Relaxed structures from a DFT study of these cases:
- an O vacancy near the interface of amorphous Al2O3 on bixbyite In2O3(001)
- an O vacancy with added H near the interface of amorphous Al2O3 on bixbyite In2O3(001)

They can include metastable forms and reference structures, such as a clean host or a free molecule. Learned potentials proposed many of the starting structures, and made any amorphous part.

A periodic cell (Al44HIn48O137, charge +3), relaxed in r2SCAN:
230
Lattice="10.1571 0 0 0 10.1571 0 0 0 26.5713" pbc="T T T"
O 6.537 4.059 0.109
O 2.002 4.531 0.308
O 3.904 9.482 0.331
In 2.698 7.796 0.962
In 7.904 2.711 1.12
In 0.11 4.968 1.11
In 0.234 9.858 1.078
In 5.31 0.586 1.245
In 7.626 7.772 1.152
In 2.732 2.788 1.253
In 5.373 5.444 1.263
O 9.328 1.263 2.101
O 1.211 6.46 2.147
O 6.325 9.114 2.133
O 4.225 4.046 2.236
O 4.021 6.804 2.331
O 1.732 9.186 2.417
O 3.678 1.342 2.55
O 8.748 4.153 2.491
O 6.805 6.362 2.531
O 9.086 8.684 2.472
O 6.516 1.763 2.621
O 1.381 3.643 2.691
In 7.829 0.143 3.324
In 2.663 5.264 3.312
In 9.974 2.696 3.688
In 0.478 7.776 3.652
In 5.513 7.784 3.661
In 4.923 2.688 3.767
In 2.656 0.175 3.994
In 7.784 5.243 4.062
O 1.333 1.718 4.845
O 6.428 3.703 4.848
O 9.094 6.833 4.816
O 3.993 8.74 4.765
O 8.727 1.292 4.883
O 3.643 4.157 4.914
O 1.719 6.365 4.89
O 6.777 9.22 4.86
O 6.3 6.461 5.244
O 1.231 9.129 5.216
O 4.081 1.36 5.289
O 9.19 4.049 5.275
In 0.129 0.512 6.218
In 2.658 2.729 6.216
In 7.754 2.717 6.227
In 5.194 4.926 6.231
In 0.137 5.608 6.214
In 2.647 7.797 6.205
In 7.731 7.803 6.199
In 5.207 9.984 6.195
O 6.301 1.386 7.203
O 1.226 4.068 7.231
O 4.069 6.458 7.214
O 9.15 9.149 7.19
O 1.673 1.318 7.6
O 6.759 4.138 7.593
O 8.695 6.379 7.573
O 6.387 8.771 7.638
O 3.61 9.232 7.55
O 9.07 1.758 7.667
O 3.983 3.687 7.684
O 1.311 6.838 7.663
In 7.71 0.201 8.388
In 2.643 5.258 8.414
In 4.825 7.819 8.721
In 9.903 7.804 8.733
In 0.443 2.731 8.758
In 5.527 2.726 8.758
In 2.633 0.198 9.084
In 7.71 5.274 9.092
O 9.046 3.675 9.945
O 6.339 6.839 9.859
O 1.261 8.804 9.866
O 8.659 9.253 9.942
O 6.743 1.313 9.984
O 3.959 1.791 9.957
O 1.668 4.159 10.015
O 3.59 6.371 9.986
O 4.041 9.179 10.316
O 1.183 1.407 10.386
O 6.285 4.091 10.363
O 9.112 6.47 10.361
In 2.62 7.838 11.22
In 7.633 7.848 11.22
In 5.143 0.575 11.293
In 2.608 2.729 11.333
In 7.683 2.747 11.322
In 0.063 4.897 11.282
In 5.165 5.623 11.284
In 0.035 10.038 11.259
O 1.198 6.415 12.25
O 6.209 9.19 12.252
O 9.082 1.398 12.427
O 4.093 4.066 12.403
O 6.702 6.442 12.629
O 8.97 8.79 12.636
O 1.587 9.17 12.602
O 6.316 1.883 12.728
O 3.926 6.908 12.705
O 3.513 1.322 12.81
O 1.304 3.694 12.807
O 8.699 4.181 12.792
In 2.661 5.334 13.406
In 7.593 0.151 13.456
In 0.272 7.704 13.596
In 4.679 2.664 13.938
In 9.957 2.714 13.894
In 5.43 7.808 13.864
In 2.498 0.034 14.178
In 7.614 5.341 14.16
O 6.923 8.902 14.907
O 4.213 9.235 14.882
O 1.002 1.349 15.012
O 8.888 6.838 14.967
O 1.782 6.501 15.103
O 3.433 4.351 15.17
O 5.81 5.903 15.192
O 8.639 0.82 15.309
O 5.944 1.585 15.313
O 0.91 8.952 15.272
O 8.508 3.532 15.477
Al 7.531 2.044 15.926
Al 4.852 0.295 16.006
O 3.392 1.343 16.013
Al 7.95 8.017 15.96
Al 10.118 0.138 16.059
O 0.989 3.675 16.122
Al 2.001 5.143 16.292
Al 4.662 5.093 16.261
Al 0.911 7.524 16.374
Al 1.864 2.09 16.581
Al 9.586 4.406 16.814
O 9.301 8.713 16.948
O 5.372 3.784 17.143
O 0.384 5.926 17.068
H 6.996 4.513 17.224
O 7.022 7.517 17.339
O 7.878 4.936 17.433
O 3.317 5.659 17.417
O 0.699 0.965 17.502
O 5.558 9.884 17.505
O 7.479 1.894 17.651
O 1.379 8.279 17.954
O 2.503 2.896 18.187
Al 4.325 3.174 18.425
O 9.758 3.63 18.438
Al 7.642 6.326 18.482
Al 5.85 8.261 18.532
Al 9.865 8.252 18.624
Al 6.457 0.769 18.677
O 4.14 7.848 18.762
Al 8.179 2.94 18.909
Al 2.635 8.607 19.19
Al 0.86 0.707 19.287
O 5.01 1.733 19.326
Al 1.194 3.533 19.324
Al 3.418 6.089 19.336
O 6.253 6.593 19.428
O 8.979 6.963 19.471
O 2.536 0.171 19.619
O 4.372 4.474 19.619
O 6.853 9.409 19.553
O 6.981 3.89 19.729
O 9.762 9.635 19.679
O 7.781 1.498 20.03
O 1.956 4.888 20.103
O 0.445 2.149 20.24
O 2.157 7.282 20.214
Al 5.998 5.31 20.625
Al 8.224 9.862 20.739
Al 4.014 0.957 20.754
Al 6.533 2.6 21.006
O 4.337 6.249 21.143
Al 8.63 6.779 21.337
Al 3.774 4.168 21.373
O 3.165 2.423 21.454
Al 1.745 6.141 21.605
O 5.638 1.199 21.719
Al 9.408 2.261 21.713
O 7.371 5.664 21.738
O 3.794 9.495 21.73
O 5.51 3.936 21.806
O 7.919 8.374 21.794
O 10.132 6.097 21.987
O 9.191 0.534 22.063
O 7.865 2.965 22.113
Al 4.047 7.7 22.172
O 0.253 3.414 22.552
O 2.56 4.649 22.569
Al 1.931 2.86 22.841
O 2.451 7.346 22.816
O 1.532 0.977 22.912
Al 7.026 4.236 23.141
Al 2.98 10.148 23.174
Al 0.07 0.062 23.441
Al 10.037 4.972 23.439
Al 6.979 8.297 23.379
Al 5.779 1.179 23.496
O 5.265 7.736 23.462
O 0.154 8.55 23.94
O 6.95 10.026 23.987
O 4.14 0.942 24.085
O 6.223 2.736 24.151
O 8.505 4.684 24.187
O 6.188 5.406 24.167
O 8.007 7.372 24.435
Al 1.809 7.697 24.53
O 1.752 3.169 24.612
O 0.953 5.874 24.552
O 2.535 9.357 24.626
O 9.55 1.078 24.778
Al 4.884 6.355 24.899
Al 2.398 4.9 25.223
O 4.17 4.59 25.298
Al 7.535 5.798 25.3
Al 7.976 0.38 25.388
O 3.188 6.81 25.435
Al 9.493 7.79 25.417
Al 0.529 2.282 25.584
Al 5.325 3.269 25.585
Al 3.259 0.485 25.742
O 6.067 6.746 26.29
O 0.93 8.088 26.312
O 8.655 9.171 26.309
O 4.258 2.015 26.421
O 1.634 1.18 26.524
O 6.971 1.207 26.504
O 9.636 3.248 26.559
O 8.838 6.361 26.556

A periodic cell (Al44HIn48O137, charge +3), relaxed in r2SCAN:
230
Lattice="10.1571 0 0 0 10.1571 0 0 0 26.5713" pbc="T T T"
O 6.518 4.05 0.113
O 1.995 4.528 0.302
O 3.897 9.483 0.334
In 2.693 7.793 0.956
In 7.895 2.71 1.117
In 0.103 4.968 1.102
In 7.621 7.772 1.148
In 0.229 9.856 1.072
In 5.305 0.585 1.244
In 2.725 2.786 1.249
In 5.369 5.443 1.263
O 9.323 1.261 2.097
O 1.207 6.457 2.142
O 6.321 9.112 2.132
O 4.218 4.045 2.234
O 4.016 6.804 2.33
O 1.728 9.184 2.413
O 3.674 1.342 2.548
O 8.744 4.151 2.488
O 6.802 6.36 2.529
O 9.082 8.682 2.47
O 6.512 1.76 2.622
O 1.378 3.642 2.689
In 7.827 0.14 3.319
In 2.66 5.262 3.306
In 0.476 7.775 3.646
In 9.972 2.693 3.682
In 5.511 7.781 3.658
In 4.92 2.687 3.762
In 2.655 0.171 3.989
In 7.784 5.241 4.058
O 1.334 1.715 4.841
O 6.428 3.7 4.845
O 9.096 6.83 4.812
O 3.993 8.738 4.763
O 8.727 1.288 4.879
O 3.643 4.156 4.912
O 1.72 6.363 4.886
O 6.778 9.217 4.858
O 6.301 6.458 5.242
O 1.233 9.125 5.213
O 4.082 1.357 5.286
O 9.19 4.046 5.272
In 0.131 0.509 6.211
In 2.66 2.726 6.21
In 7.756 2.713 6.221
In 5.196 4.923 6.226
In 0.14 5.604 6.208
In 2.65 7.793 6.2
In 7.734 7.8 6.194
In 5.21 9.981 6.191
O 6.305 1.381 7.2
O 1.231 4.065 7.227
O 4.073 6.454 7.212
O 9.155 9.145 7.186
O 3.616 9.226 7.547
O 1.678 1.313 7.595
O 6.763 4.135 7.589
O 8.7 6.376 7.569
O 6.392 8.767 7.636
O 9.075 1.753 7.661
O 3.987 3.683 7.682
O 1.317 6.833 7.66
In 7.717 0.195 8.383
In 2.649 5.255 8.411
In 0.449 2.726 8.749
In 4.832 7.813 8.717
In 9.91 7.801 8.727
In 5.534 2.724 8.753
In 2.64 0.193 9.077
In 7.718 5.269 9.085
O 9.057 3.672 9.932
O 6.348 6.833 9.858
O 1.271 8.798 9.863
O 8.668 9.249 9.94
O 6.754 1.31 9.977
O 3.969 1.786 9.954
O 1.677 4.154 10.011
O 3.601 6.365 9.987
O 4.049 9.172 10.311
O 1.191 1.402 10.378
O 6.295 4.085 10.363
O 9.123 6.465 10.353
In 2.63 7.832 11.218
In 7.649 7.834 11.217
In 5.158 0.564 11.278
In 2.613 2.723 11.323
In 7.702 2.742 11.313
In 0.072 4.895 11.273
In 5.18 5.622 11.283
In 0.049 10.031 11.255
O 1.209 6.41 12.246
O 6.225 9.181 12.238
O 9.102 1.394 12.426
O 4.102 4.067 12.4
O 6.712 6.431 12.64
O 8.989 8.778 12.629
O 1.6 9.164 12.603
O 6.339 1.863 12.717
O 3.936 6.906 12.71
O 3.519 1.318 12.8
O 1.321 3.692 12.804
O 8.71 4.183 12.768
In 7.62 0.138 13.439
In 2.667 5.33 13.407
In 0.286 7.694 13.6
In 4.705 2.66 13.893
In 9.97 2.727 13.895
In 5.441 7.821 13.851
In 2.503 0.037 14.179
In 7.629 5.322 14.171
O 6.943 8.894 14.888
O 4.234 9.263 14.874
O 1 1.339 15.006
O 8.899 6.824 14.965
O 1.793 6.5 15.101
O 3.433 4.349 15.187
O 5.808 5.891 15.198
O 8.635 0.812 15.311
O 5.925 1.64 15.319
O 0.917 8.946 15.273
O 8.51 3.542 15.436
Al 7.544 2.055 15.895
Al 4.85 0.32 16.018
Al 7.955 8.004 15.952
Al 10.113 0.124 16.059
O 3.381 1.348 16.057
O 0.973 3.67 16.109
Al 4.612 5.172 16.241
Al 1.974 5.139 16.296
Al 0.921 7.526 16.382
Al 1.832 2.082 16.581
Al 9.573 4.422 16.851
O 9.295 8.712 16.94
O 0.404 5.926 17.069
O 5.249 3.787 17.198
O 7.023 7.467 17.308
O 3.303 5.668 17.419
O 0.69 0.946 17.497
H 6.157 3.985 17.503
O 5.601 9.889 17.485
O 7.389 1.978 17.616
O 7.923 4.775 17.568
O 1.366 8.274 17.965
O 2.451 2.886 18.2
O 9.805 3.562 18.438
Al 7.636 6.245 18.434
Al 4.196 3.108 18.531
Al 5.869 8.243 18.517
Al 9.839 8.249 18.623
Al 6.483 0.784 18.683
Al 8.085 3.179 18.747
O 4.144 7.856 18.748
Al 2.637 8.615 19.183
Al 0.845 0.707 19.287
O 4.966 1.692 19.318
Al 1.169 3.528 19.363
Al 3.396 6.092 19.357
O 6.241 6.558 19.388
O 8.948 6.961 19.456
O 6.858 9.4 19.537
O 2.527 0.171 19.62
O 4.3 4.45 19.647
O 6.858 3.889 19.739
O 9.749 9.634 19.676
O 7.75 1.524 19.985
O 1.895 4.927 20.085
O 2.179 7.303 20.232
O 0.486 2.128 20.279
Al 5.986 5.33 20.645
Al 8.208 9.88 20.723
Al 4.004 0.936 20.768
Al 6.542 2.59 21
O 4.348 6.254 21.144
Al 8.616 6.793 21.312
Al 3.789 4.155 21.423
O 3.166 2.417 21.464
Al 1.721 6.145 21.598
O 5.631 1.198 21.717
Al 9.393 2.271 21.671
O 7.367 5.675 21.734
O 3.782 9.494 21.741
O 5.509 3.94 21.835
O 7.905 8.385 21.787
O 10.113 6.113 21.985
O 9.167 0.549 22.052
O 7.861 2.979 22.099
Al 4.033 7.7 22.173
O 0.232 3.421 22.538
O 2.538 4.649 22.558
Al 1.902 2.853 22.831
O 2.442 7.337 22.82
O 1.517 0.975 22.917
Al 7.016 4.23 23.142
Al 2.964 10.15 23.182
Al 0.043 0.071 23.428
Al 10.02 4.978 23.429
Al 6.97 8.298 23.37
Al 5.769 1.177 23.495
O 5.255 7.733 23.461
O 0.147 8.56 23.937
O 6.937 10.024 23.988
O 4.129 0.945 24.085
O 6.222 2.729 24.155
O 8.494 4.684 24.186
O 6.181 5.405 24.168
O 7.998 7.377 24.431
O 0.939 5.874 24.547
Al 1.8 7.696 24.529
O 1.732 3.17 24.603
O 2.535 9.35 24.632
O 9.533 1.079 24.776
Al 4.875 6.354 24.896
Al 2.383 4.896 25.215
O 4.156 4.585 25.277
Al 7.529 5.805 25.292
Al 7.963 0.378 25.386
O 3.178 6.807 25.439
Al 9.485 7.795 25.41
Al 0.516 2.28 25.578
Al 5.313 3.268 25.58
Al 3.252 0.484 25.743
O 6.058 6.745 26.288
O 0.92 8.086 26.309
O 8.647 9.171 26.308
O 4.249 2.014 26.42
O 1.624 1.18 26.519
O 6.963 1.201 26.508
O 9.626 3.247 26.558
O 8.83 6.362 26.551

A periodic cell (Al44HIn48O137, charge +1), relaxed in r2SCAN:
230
Lattice="10.1571 0 0 0 10.1571 0 0 0 26.5713" pbc="T T T"
O 9.6 3.166 0.009
O 6.593 4.006 0.137
O 1.976 4.511 0.199
O 3.883 9.389 0.334
In 2.656 7.708 0.935
In 0.115 4.922 1.044
In 0.218 9.783 1.088
In 7.896 2.658 1.163
In 2.728 2.788 1.192
In 5.318 5.382 1.192
In 7.607 7.702 1.153
In 5.273 0.517 1.267
O 9.322 1.204 2.112
O 1.195 6.404 2.133
O 6.318 9.06 2.133
O 4.213 3.995 2.227
O 4.001 6.752 2.303
O 1.727 9.12 2.416
O 3.656 1.314 2.534
O 8.77 4.121 2.49
O 6.767 6.29 2.507
O 9.075 8.621 2.47
O 6.503 1.703 2.637
O 1.387 3.608 2.646
In 7.833 0.096 3.331
In 2.658 5.221 3.302
In 0.488 7.733 3.649
In 5.506 7.726 3.648
In 9.991 2.669 3.678
In 4.92 2.659 3.757
In 2.657 0.144 3.978
In 7.792 5.213 4.045
O 4.005 8.715 4.741
O 1.354 1.703 4.831
O 6.441 3.674 4.829
O 9.103 6.802 4.801
O 6.786 9.178 4.848
O 8.745 1.264 4.872
O 3.659 4.137 4.9
O 1.735 6.344 4.876
O 6.32 6.434 5.23
O 1.245 9.109 5.207
O 4.092 1.332 5.272
O 9.212 4.027 5.263
In 0.156 0.501 6.218
In 2.688 2.714 6.215
In 7.78 2.699 6.221
In 5.217 4.904 6.227
In 0.154 5.588 6.216
In 2.669 7.784 6.2
In 7.753 7.779 6.198
In 5.234 9.972 6.183
O 6.332 1.376 7.176
O 1.272 4.063 7.206
O 4.098 6.453 7.187
O 9.177 9.132 7.173
O 3.639 9.23 7.527
O 1.716 1.306 7.58
O 9.12 1.746 7.648
O 6.798 4.136 7.57
O 8.73 6.37 7.554
O 1.336 6.831 7.646
O 6.416 8.768 7.615
O 4.024 3.682 7.673
In 7.749 0.19 8.384
In 2.683 5.265 8.42
In 4.855 7.829 8.713
In 9.945 7.806 8.74
In 0.504 2.73 8.752
In 5.583 2.735 8.769
In 2.7 0.222 9.087
In 7.756 5.266 9.086
O 6.401 6.85 9.805
O 1.321 8.817 9.844
O 6.811 1.327 9.938
O 4.026 1.799 9.942
O 9.117 3.691 9.88
O 8.718 9.255 9.935
O 1.707 4.171 9.988
O 3.63 6.435 9.951
O 9.163 6.47 10.329
O 4.101 9.209 10.3
O 1.272 1.425 10.368
O 6.359 4.092 10.364
In 7.691 7.829 11.231
In 2.672 7.886 11.242
In 5.212 0.588 11.31
In 7.826 2.732 11.282
In 2.688 2.767 11.349
In 0.12 4.918 11.289
In 5.223 5.692 11.254
In 0.126 10.044 11.259
O 4.048 4.216 12.211
O 1.246 6.47 12.231
O 6.285 9.181 12.213
O 9.242 1.395 12.424
O 6.531 1.741 12.641
O 6.703 6.49 12.609
O 9.074 8.766 12.607
O 1.676 9.256 12.611
O 8.772 4.176 12.711
O 3.952 7.003 12.721
O 3.738 1.524 12.847
O 1.371 3.746 12.805
In 7.736 0.116 13.423
In 2.706 5.395 13.406
In 5.255 3.07 13.676
In 0.318 7.688 13.652
In 10.011 2.811 13.894
In 5.447 7.914 13.877
In 2.579 0.241 14.121
In 7.371 5.15 14.125
O 8.819 6.69 14.892
O 7.011 8.938 14.866
O 4.288 9.474 14.859
O 1.087 1.489 15.051
O 1.725 6.659 15.117
O 3.416 4.667 15.226
O 0.956 9.086 15.248
O 8.683 0.846 15.295
O 5.995 1.837 15.445
O 5.79 6.282 15.363
O 8.742 3.526 15.558
Al 7.927 7.887 15.864
Al 0.023 0.242 16.012
Al 4.861 0.544 16.001
Al 7.674 2.114 15.95
O 3.404 1.466 16.322
O 1.122 3.83 16.27
Al 4.686 5.3 16.271
Al 2.074 5.344 16.354
Al 0.865 7.686 16.394
H 5.37 3.029 16.539
Al 1.85 2.205 16.698
O 9.315 8.605 16.846
Al 9.698 4.563 16.887
O 5.103 3.745 17.17
O 0.483 6.084 17.161
O 7.012 7.624 17.342
O 5.69 10.111 17.427
O 0.636 1.034 17.515
O 7.99 4.936 17.522
O 3.452 5.841 17.494
O 7.518 2.06 17.692
O 1.302 8.436 17.987
Al 5.854 8.556 18.306
O 2.387 2.917 18.404
Al 7.465 6.317 18.401
Al 4.145 3.136 18.587
Al 8.064 3.471 18.621
O 9.827 3.782 18.576
Al 9.738 8.253 18.575
Al 6.55 0.903 18.736
O 4.212 8.131 18.729
Al 2.604 8.642 19.146
O 5.926 6.309 19.172
Al 0.783 0.702 19.285
Al 3.963 6.322 19.272
O 4.967 1.73 19.38
O 8.773 7.014 19.456
O 6.827 9.413 19.506
Al 1.139 3.533 19.564
O 2.461 0.165 19.682
O 4.223 4.469 19.725
O 9.679 9.615 19.673
O 6.858 3.849 19.769
O 2.288 7.143 20.008
O 7.679 1.426 20.12
O 0.383 2.084 20.31
Al 5.929 5.216 20.645
O 1.871 4.664 20.694
Al 8.148 9.887 20.74
Al 3.965 0.924 20.782
Al 6.513 2.537 21.017
O 4.459 6.343 21.161
Al 8.513 6.821 21.29
Al 1.602 6.29 21.403
O 3.101 2.345 21.508
Al 3.643 4.122 21.512
Al 9.368 2.242 21.714
O 7.295 5.682 21.682
O 5.575 1.163 21.77
O 5.458 3.888 21.842
O 7.813 8.396 21.802
O 3.752 9.45 21.757
O 10.038 6.16 21.917
O 9.135 0.512 22.1
O 7.835 2.967 22.131
Al 4.041 7.686 22.211
O 0.263 3.378 22.604
O 2.384 7.271 22.7
O 1.481 0.895 22.955
Al 1.935 2.753 22.964
Al 6.943 4.184 23.142
O 2.881 4.375 23.106
Al 2.936 10.1 23.188
Al 0.008 0.011 23.446
Al 9.978 4.966 23.366
Al 6.924 8.287 23.397
Al 5.716 1.146 23.527
O 5.219 7.729 23.531
O 0.125 8.492 23.927
O 6.888 9.997 24.031
O 4.08 0.889 24.121
O 8.454 4.679 24.14
O 6.184 2.693 24.188
O 6.134 5.373 24.161
O 7.97 7.349 24.423
O 0.924 5.808 24.47
Al 1.766 7.588 24.471
O 2.529 9.239 24.61
O 1.722 2.963 24.725
O 9.496 0.991 24.815
Al 4.872 6.33 24.922
Al 2.459 4.75 25.042
Al 7.511 5.767 25.274
O 3.162 6.723 25.318
Al 7.924 0.321 25.42
Al 9.464 7.742 25.406
Al 0.473 2.158 25.64
O 4.25 4.571 25.589
Al 5.359 3.19 25.668
Al 3.217 0.388 25.753
O 6.074 6.728 26.285
O 0.904 8.006 26.295
O 8.623 9.108 26.322
O 4.245 1.929 26.44
O 6.932 1.164 26.534
O 8.823 6.307 26.527
O 1.592 1.05 26.567

A periodic cell (Al44HIn48O137, charge +1), relaxed in r2SCAN:
230
Lattice="10.1571 0 0 0 10.1571 0 0 0 26.5713" pbc="T T T"
O 9.603 3.146 0.008
O 6.625 3.992 0.122
O 1.988 4.508 0.186
O 3.889 9.379 0.315
In 2.66 7.702 0.927
In 0.122 4.903 1.034
In 7.608 7.683 1.13
In 0.217 9.774 1.074
In 7.899 2.639 1.159
In 2.737 2.78 1.17
In 5.316 5.36 1.163
In 5.274 0.505 1.251
O 9.321 1.187 2.102
O 1.192 6.395 2.118
O 6.318 9.045 2.111
O 4.213 3.982 2.215
O 3.999 6.736 2.28
O 9.07 8.607 2.447
O 1.722 9.107 2.398
O 3.65 1.3 2.511
O 8.768 4.112 2.479
O 6.759 6.277 2.485
O 6.496 1.688 2.624
O 1.383 3.594 2.624
In 7.825 0.079 3.315
In 2.651 5.21 3.285
In 0.474 7.719 3.633
In 5.493 7.717 3.624
In 4.906 2.644 3.743
In 9.98 2.666 3.665
In 2.639 0.138 3.959
In 7.774 5.204 4.026
O 3.984 8.703 4.719
O 1.333 1.694 4.813
O 6.419 3.67 4.805
O 9.08 6.797 4.785
O 6.766 9.169 4.826
O 8.725 1.258 4.853
O 3.637 4.125 4.883
O 1.715 6.332 4.86
O 9.189 4.021 5.248
O 6.294 6.427 5.209
O 1.22 9.102 5.184
O 4.062 1.324 5.253
In 0.127 0.493 6.198
In 2.657 2.709 6.198
In 7.75 2.694 6.197
In 5.186 4.902 6.207
In 0.125 5.587 6.2
In 2.641 7.777 6.18
In 7.722 7.772 6.18
In 5.203 9.959 6.159
O 6.297 1.37 7.137
O 1.239 4.06 7.187
O 4.063 6.446 7.175
O 9.146 9.126 7.156
O 6.761 4.13 7.541
O 8.697 6.368 7.54
O 3.597 9.227 7.507
O 1.674 1.303 7.561
O 9.08 1.74 7.627
O 1.298 6.834 7.628
O 6.375 8.759 7.592
O 3.981 3.683 7.654
In 7.71 0.182 8.353
In 2.641 5.267 8.408
In 0.453 2.734 8.728
In 5.532 2.722 8.732
In 4.805 7.831 8.7
In 9.906 7.803 8.731
In 2.641 0.204 9.067
In 7.704 5.274 9.062
O 6.352 6.857 9.785
O 6.748 1.31 9.888
O 3.966 1.783 9.907
O 9.066 3.701 9.858
O 3.564 6.451 9.945
O 1.273 8.804 9.857
O 8.67 9.256 9.919
O 1.642 4.179 9.966
O 1.202 1.413 10.339
O 6.305 4.095 10.314
O 9.111 6.482 10.322
O 4.044 9.2 10.288
In 7.755 2.725 11.219
In 5.163 5.681 11.215
In 7.632 7.857 11.218
In 5.149 0.579 11.282
In 2.616 2.742 11.306
In 0.064 4.937 11.271
In 2.625 7.902 11.274
In 0.071 10.034 11.264
O 3.974 4.187 12.117
O 6.199 9.177 12.23
O 1.18 6.474 12.295
O 9.156 1.394 12.378
O 6.462 1.752 12.559
O 6.629 6.513 12.559
O 9.006 8.788 12.615
O 1.623 9.277 12.641
O 8.689 4.188 12.684
O 3.898 6.975 12.729
O 3.648 1.51 12.833
O 1.284 3.732 12.767
In 2.672 5.332 13.322
In 7.621 0.133 13.431
In 5.168 3.011 13.675
In 0.261 7.734 13.694
In 9.875 2.801 13.816
In 5.383 7.899 13.913
In 7.291 5.206 14.037
In 2.513 0.32 14.186
O 8.813 6.717 14.872
O 6.988 8.907 14.884
O 4.155 9.355 14.913
O 0.977 1.764 15.137
O 8.627 0.954 15.234
O 5.907 1.532 15.222
O 3.312 4.695 15.194
O 0.928 9.311 15.233
O 5.773 6.185 15.315
O 1.614 6.805 15.306
O 8.211 3.554 15.356
Al 7.4 2.031 15.912
Al 7.994 7.93 15.874
Al 10.098 0.416 16.046
Al 4.755 0.453 16.014
O 3.256 1.372 16.247
H 8.262 4.145 16.16
Al 4.728 5.129 16.238
Al 2.18 5.475 16.326
Al 0.951 7.991 16.452
O 1.051 4.125 16.628
Al 1.825 2.313 16.784
O 9.349 8.739 16.853
O 5.195 3.726 17.128
O 7.091 7.527 17.331
O 5.674 10.062 17.429
O 3.501 5.875 17.465
O 0.556 1.187 17.562
O 7.569 2.012 17.643
O 8.267 4.808 17.575
O 0.407 6.578 17.609
Al 10.041 4.926 17.69
O 1.412 8.788 17.993
Al 5.943 8.495 18.316
Al 7.481 6.175 18.382
O 2.501 2.899 18.453
Al 4.301 3.196 18.511
Al 9.842 8.063 18.567
Al 6.566 0.892 18.686
Al 8.226 3.219 18.804
O 4.293 8.11 18.764
O 9.947 3.868 19.087
Al 0.845 0.539 19.226
Al 4.009 6.303 19.24
O 5.969 6.326 19.181
Al 2.715 8.683 19.16
O 5.074 1.769 19.385
O 8.729 6.921 19.475
O 6.894 9.448 19.485
O 2.585 0.2 19.691
O 6.936 3.888 19.733
O 4.295 4.486 19.719
O 9.737 9.459 19.685
Al 1.385 3.333 19.839
O 2.262 7.17 19.939
O 7.814 1.512 20.017
O 0.484 1.875 20.349
Al 5.96 5.206 20.63
Al 4.004 0.953 20.747
Al 8.23 9.837 20.7
O 2 4.7 20.776
Al 6.538 2.546 20.972
O 4.462 6.326 21.162
Al 8.513 6.784 21.286
O 3.086 2.394 21.42
Al 1.616 6.337 21.368
Al 3.7 4.183 21.535
O 5.623 1.161 21.735
Al 9.412 2.194 21.686
O 7.297 5.658 21.718
O 3.807 9.44 21.749
O 5.501 3.869 21.822
O 7.824 8.37 21.78
O 10.062 6.154 21.89
O 9.133 0.475 22.091
O 7.877 2.941 22.096
Al 4.079 7.681 22.211
O 0.328 3.367 22.521
O 2.408 7.282 22.671
O 1.509 0.884 22.946
Al 1.989 2.738 22.979
Al 6.988 4.171 23.115
O 2.996 4.304 23.174
Al 2.959 10.075 23.164
Al 10.022 4.945 23.325
Al 6.954 8.269 23.381
Al 0.029 10.152 23.431
Al 5.74 1.135 23.499
O 5.255 7.699 23.526
O 0.15 8.479 23.91
O 6.897 9.976 24.015
O 4.088 0.902 24.076
O 8.501 4.655 24.111
O 6.218 2.673 24.169
O 6.162 5.327 24.168
O 0.967 5.789 24.425
O 7.998 7.323 24.402
Al 1.791 7.571 24.454
O 2.564 9.221 24.591
O 1.696 2.962 24.718
O 9.503 0.978 24.791
Al 4.908 6.313 24.912
Al 2.494 4.744 25.036
Al 7.547 5.736 25.261
O 3.191 6.697 25.28
Al 7.932 0.307 25.403
Al 9.485 7.726 25.388
Al 0.469 2.141 25.633
Al 5.393 3.177 25.649
O 4.285 4.565 25.635
Al 3.229 0.38 25.731
O 6.104 6.718 26.271
O 0.929 7.981 26.265
O 8.642 9.093 26.3
O 4.257 1.915 26.412
O 1.598 1.032 26.545
O 6.941 1.146 26.52
O 8.848 6.29 26.51
